Relaxed surfaces of MnCo3Ga4 (P4/mmm)

Miller indices refer to the conventional cell with roughly a = 2.9 Å, c = 11.7 Å. A slab's termination, or an adsorbate's site, needn't be the most stable one. Unless it was free, the lattice is the bulk crystal's, which may come from another functional.

A (110) slab (15 Co, 20 Ga and 5 Mn atoms, net moment 12 μB), relaxed in r2SCAN:
40
Lattice="4.0841 0 0 0 11.6902 0 0 0 22.4481" pbc="T T F"
Mn 0 0 6.962
Ga 2.042 1.706 6.97
Ga 2.042 9.984 6.97
Co 0 3.045 7.125
Ga 2.042 4.455 7.05
Ga 2.042 7.236 7.05
Co 0 8.645 7.125
Co 0 5.845 7.214
Ga 0 1.658 9.132
Ga 0 10.032 9.132
Mn 2.042 0 9.168
Co 2.042 3.01 9.202
Ga 0 4.415 9.185
Co 2.042 5.845 9.244
Ga 0 7.275 9.185
Co 2.042 8.68 9.202
Mn 0 0 11.224
Ga 2.042 1.646 11.224
Co 0 3.006 11.224
Ga 2.042 4.415 11.224
Co 0 5.845 11.224
Ga 2.042 7.275 11.224
Co 0 8.684 11.224
Ga 2.042 10.044 11.224
Co 2.042 3.01 13.246
Co 2.042 5.845 13.204
Co 2.042 8.68 13.246
Mn 2.042 0 13.28
Ga 0 1.658 13.316
Ga 0 4.415 13.263
Ga 0 7.275 13.263
Ga 0 10.032 13.316
Co 0 5.845 15.234
Co 0 3.045 15.323
Co 0 8.645 15.323
Ga 2.042 4.455 15.398
Ga 2.042 7.236 15.398
Mn 0 0 15.486
Ga 2.042 1.706 15.478
Ga 2.042 9.984 15.478

A (110) slab with F added as an adsorbate (30 Co, 1 F, 40 Ga and 10 Mn atoms, net moment 25 μB), relaxed in r2SCAN with the first 48 atoms held:
81
Lattice="8.1681 0 0 0 11.6902 0 0 0 22.4481" pbc="T T F"
Mn 0 0 5.712
Mn 4.084 0 5.712
Ga 2.042 1.706 5.72
Ga 6.126 1.706 5.72
Ga 2.042 9.984 5.72
Ga 6.126 9.984 5.72
Ga 2.042 4.455 5.8
Ga 6.126 4.455 5.8
Ga 2.042 7.236 5.8
Ga 6.126 7.236 5.8
Co 0 3.045 5.875
Co 4.084 3.045 5.875
Co 0 8.645 5.875
Co 4.084 8.645 5.875
Co 0 5.845 5.964
Co 4.084 5.845 5.964
Mn 2.042 0 7.918
Mn 6.126 0 7.918
Ga 0 1.658 7.882
Ga 4.084 1.658 7.882
Ga 0 4.415 7.935
Ga 4.084 4.415 7.935
Ga 0 7.275 7.935
Ga 4.084 7.275 7.935
Ga 0 10.032 7.882
Ga 4.084 10.032 7.882
Co 2.042 3.01 7.952
Co 6.126 3.01 7.952
Co 2.042 5.845 7.994
Co 6.126 5.845 7.994
Co 2.042 8.68 7.952
Co 6.126 8.68 7.952
Mn 0 0 9.974
Mn 4.084 0 9.974
Ga 2.042 1.646 9.974
Ga 6.126 1.646 9.974
Co 0 3.006 9.974
Co 4.084 3.006 9.974
Ga 2.042 4.415 9.974
Ga 6.126 4.415 9.974
Co 0 5.845 9.974
Co 4.084 5.845 9.974
Ga 2.042 7.275 9.974
Ga 6.126 7.275 9.974
Co 0 8.684 9.974
Co 4.084 8.684 9.974
Ga 2.042 10.044 9.974
Ga 6.126 10.044 9.974
Co 2.037 3.015 11.987
Co 6.131 3.015 11.987
Ga 0 4.417 12.002
Ga 4.084 4.418 12.006
Co 2.041 5.845 11.955
Co 6.128 5.845 11.955
Ga 0 7.273 12.002
Ga 4.084 7.273 12.006
Co 2.037 8.675 11.987
Co 6.131 8.675 11.987
Mn 2.054 0 12.066
Mn 6.114 0 12.066
Ga 0 1.636 12.085
Ga 4.084 1.667 12.062
Ga 4.084 10.023 12.062
Ga 0 10.054 12.085
Co 0 3.058 14.035
Co 0 5.845 13.982
Co 4.084 5.845 13.972
Co 0 8.632 14.035
Co 4.084 3.069 14.062
Co 4.084 8.621 14.062
Ga 2.062 1.738 14.202
Ga 6.106 1.738 14.202
Ga 2.039 4.462 14.156
Ga 6.129 4.462 14.156
Ga 2.039 7.228 14.156
Ga 6.129 7.228 14.156
Ga 2.062 9.952 14.202
Ga 6.106 9.952 14.202
Mn 4.084 0 14.252
Mn 0 0 14.484
F 0 0 16.286

A (110) slab (30 Co, 40 Ga and 10 Mn atoms, net moment 24.3 μB), relaxed in r2SCAN with the first 48 atoms held:
80
Lattice="8.1681 0 0 0 11.6902 0 0 0 22.4481" pbc="T T F"
Mn 0 0 5.712
Mn 4.084 0 5.712
Ga 2.042 1.706 5.72
Ga 6.126 1.706 5.72
Ga 2.042 9.984 5.72
Ga 6.126 9.984 5.72
Ga 2.042 4.455 5.8
Ga 6.126 4.455 5.8
Ga 2.042 7.236 5.8
Ga 6.126 7.236 5.8
Co 0 3.045 5.875
Co 4.084 3.045 5.875
Co 0 8.645 5.875
Co 4.084 8.645 5.875
Co 0 5.845 5.964
Co 4.084 5.845 5.964
Mn 2.042 0 7.918
Mn 6.126 0 7.918
Ga 0 1.658 7.882
Ga 4.084 1.658 7.882
Ga 0 4.415 7.935
Ga 4.084 4.415 7.935
Ga 0 7.275 7.935
Ga 4.084 7.275 7.935
Ga 0 10.032 7.882
Ga 4.084 10.032 7.882
Co 2.042 3.01 7.952
Co 6.126 3.01 7.952
Co 2.042 5.845 7.994
Co 6.126 5.845 7.994
Co 2.042 8.68 7.952
Co 6.126 8.68 7.952
Mn 0 0 9.974
Mn 4.084 0 9.974
Ga 2.042 1.646 9.974
Ga 6.126 1.646 9.974
Co 0 3.006 9.974
Co 4.084 3.006 9.974
Ga 2.042 4.415 9.974
Ga 6.126 4.415 9.974
Co 0 5.845 9.974
Co 4.084 5.845 9.974
Ga 2.042 7.275 9.974
Ga 6.126 7.275 9.974
Co 0 8.684 9.974
Co 4.084 8.684 9.974
Ga 2.042 10.044 9.974
Ga 6.126 10.044 9.974
Mn 2.044 0 12.03
Mn 6.124 0 12.03
Co 2.041 3.008 11.992
Co 6.127 3.008 11.992
Ga 0 4.414 12.012
Ga 4.084 4.414 12.012
Co 2.042 5.845 11.953
Co 6.126 5.845 11.953
Ga 0 7.276 12.012
Ga 4.084 7.276 12.012
Co 2.041 8.682 11.992
Co 6.127 8.682 11.992
Ga 0 1.656 12.068
Ga 4.084 1.66 12.069
Ga 0 10.034 12.068
Ga 4.084 10.03 12.069
Co 0 5.845 13.982
Co 4.084 5.845 13.979
Co 0 3.045 14.068
Co 4.084 3.051 14.071
Ga 2.042 4.456 14.147
Ga 6.127 4.456 14.147
Ga 2.042 7.234 14.147
Ga 6.127 7.234 14.147
Co 0 8.645 14.068
Co 4.084 8.639 14.071
Mn 0 0 14.246
Mn 4.084 0 14.234
Ga 2.043 1.711 14.236
Ga 6.125 1.711 14.236
Ga 2.043 9.98 14.236
Ga 6.125 9.98 14.236
